Relaxed structures from a DFT study of a proton bound to O at the 180° domain wall on (100) in tetragonal BaTiO3

They can include metastable forms and reference structures, such as a clean host or a free molecule. Learned potentials proposed many of the starting structures, and made any amorphous part.

The defect with the wall at one place (Ba36HO108Ti36, charge +1), relaxed in r2SCAN+rVV10:
181
Lattice="8.3186 0 0 0 7.8106 0 -0.0004 0 35.1627" pbc="T T T"
Ba 4.143 0.018 0
Ba 8.3 0.019 0
O 2.063 1.969 0.003
O 6.222 1.969 0.003
Ba 4.143 3.922 0
Ba 8.3 3.922 0
O 2.062 5.874 0.003
O 6.222 5.875 0.003
Ti 6.089 1.97 1.947
Ti 1.93 5.876 1.941
Ti 6.089 5.875 1.95
O 2.111 0.016 1.955
O 6.27 0.017 1.954
O 0.101 1.97 1.958
Ti 1.931 1.97 1.95
O 4.26 1.97 1.957
O 2.112 3.923 1.955
O 6.27 3.922 1.954
O 0.102 5.875 1.957
O 4.259 5.875 1.957
Ba 4.087 0.018 3.899
Ba 8.243 0.018 3.899
O 2.111 1.969 3.912
O 6.27 1.97 3.91
Ba 4.087 3.921 3.899
Ba 8.243 3.921 3.899
O 2.112 5.875 3.911
O 6.27 5.875 3.91
Ti 1.929 1.969 5.847
Ti 6.087 1.969 5.84
Ti 1.928 5.874 5.823
Ti 6.086 5.875 5.846
O 2.108 0.016 5.865
O 6.267 0.018 5.861
O 0.104 1.97 5.857
O 4.262 1.97 5.857
O 2.108 3.924 5.863
O 6.267 3.922 5.862
O 0.105 5.875 5.855
O 4.261 5.875 5.856
Ba 4.092 0.019 7.798
Ba 8.244 0.02 7.796
O 2.115 1.972 7.82
O 6.274 1.969 7.815
Ba 4.092 3.919 7.798
Ba 8.244 3.918 7.796
O 2.117 5.873 7.812
O 6.274 5.876 7.814
Ti 6.092 1.968 9.737
Ti 1.933 5.874 9.693
Ti 6.088 5.874 9.745
O 2.115 0.016 9.767
O 6.271 0.019 9.769
O 0.111 1.968 9.761
Ti 1.937 1.965 9.751
O 4.266 1.968 9.762
O 2.115 3.924 9.779
O 6.27 3.922 9.764
O 0.112 5.874 9.754
O 4.264 5.876 9.759
Ba 4.108 0.027 11.707
Ba 8.243 0.024 11.697
O 2.121 1.958 11.742
O 6.282 1.976 11.719
Ba 4.105 3.911 11.698
Ba 8.244 3.906 11.691
O 2.125 5.89 11.703
O 6.279 5.874 11.717
Ti 1.936 5.837 13.525
Ti 6.107 1.994 13.647
O 0.119 5.877 13.647
O 6.279 0.023 13.669
Ti 1.943 1.938 13.686
O 0.118 1.97 13.681
O 4.281 1.981 13.669
O 2.123 3.949 13.692
O 6.287 3.927 13.67
O 4.272 5.878 13.663
Ti 6.097 5.877 13.651
O 2.13 7.81 13.751
Ba 8.153 0.047 15.63
Ba 4.251 0.076 15.63
O 2.139 1.991 15.628
O 6.28 1.982 15.629
Ba 4.125 3.93 15.63
Ba 8.256 3.935 15.629
O 2.138 5.894 15.629
O 6.282 5.881 15.629
H 2.082 6.855 15.628
O 2.128 7.809 17.507
O 6.277 0.024 17.589
Ti 1.941 1.94 17.575
O 0.116 1.97 17.576
O 4.279 1.981 17.589
Ti 6.105 1.995 17.613
O 2.121 3.949 17.565
O 6.285 3.928 17.588
O 0.115 5.878 17.611
O 4.271 5.879 17.595
Ti 6.095 5.876 17.609
Ti 1.933 5.838 17.733
O 2.116 1.957 19.514
O 6.278 1.976 19.539
O 6.273 5.875 19.541
Ba 4.104 0.027 19.552
Ba 8.239 0.025 19.563
Ba 4.101 3.912 19.562
Ba 8.241 3.907 19.57
O 2.119 5.89 19.555
O 2.114 0.015 21.495
O 6.27 0.019 21.494
O 0.104 1.969 21.495
Ti 1.936 1.968 21.511
O 4.258 1.969 21.495
Ti 6.089 1.969 21.524
O 2.113 3.924 21.483
O 6.269 3.922 21.498
O 0.104 5.875 21.502
O 4.256 5.876 21.498
Ti 6.086 5.875 21.516
Ti 1.931 5.877 21.567
O 2.063 1.972 23.441
O 6.22 1.969 23.446
O 2.06 5.872 23.45
O 6.219 5.877 23.448
Ba 4.14 0.02 23.467
Ba 8.292 0.023 23.466
Ba 4.14 3.921 23.467
Ba 8.292 3.918 23.466
O 2.009 0.016 25.395
O 6.169 0.018 25.4
Ti 2.192 1.972 25.422
O 4.022 1.97 25.411
Ti 6.35 1.971 25.428
O 8.18 1.97 25.412
O 2.009 3.923 25.398
O 6.169 3.922 25.399
Ti 2.191 5.877 25.445
O 4.019 5.875 25.414
Ti 6.352 5.877 25.422
O 8.182 5.875 25.412
Ba 0.037 0.02 27.366
Ba 4.2 0.02 27.368
O 2.014 1.969 27.353
O 6.173 1.97 27.355
Ba 0.037 3.922 27.367
Ba 4.2 3.922 27.368
O 2.012 5.875 27.355
O 6.173 5.874 27.356
O 2.019 0.016 29.306
O 6.178 0.017 29.308
Ti 2.199 1.972 29.319
O 4.023 1.97 29.311
Ti 6.359 1.972 29.321
O 8.183 1.97 29.311
O 2.018 3.922 29.306
O 6.179 3.921 29.308
Ti 2.199 5.877 29.327
O 4.022 5.875 29.311
Ti 6.36 5.877 29.318
O 8.184 5.875 29.311
Ba 0.04 0.019 31.264
Ba 4.201 0.019 31.264
O 2.014 1.969 31.258
O 6.174 1.969 31.259
Ba 0.039 3.923 31.264
Ba 4.201 3.923 31.264
O 2.014 5.874 31.259
O 6.174 5.875 31.259
O 2.013 0.016 33.215
O 6.172 0.017 33.215
Ti 2.194 1.971 33.213
O 4.024 1.97 33.209
Ti 6.354 1.971 33.212
O 8.183 1.97 33.209
O 2.013 3.922 33.215
O 6.172 3.922 33.215
Ti 2.194 5.877 33.212
O 4.023 5.875 33.209
Ti 6.355 5.877 33.212
O 8.184 5.875 33.209
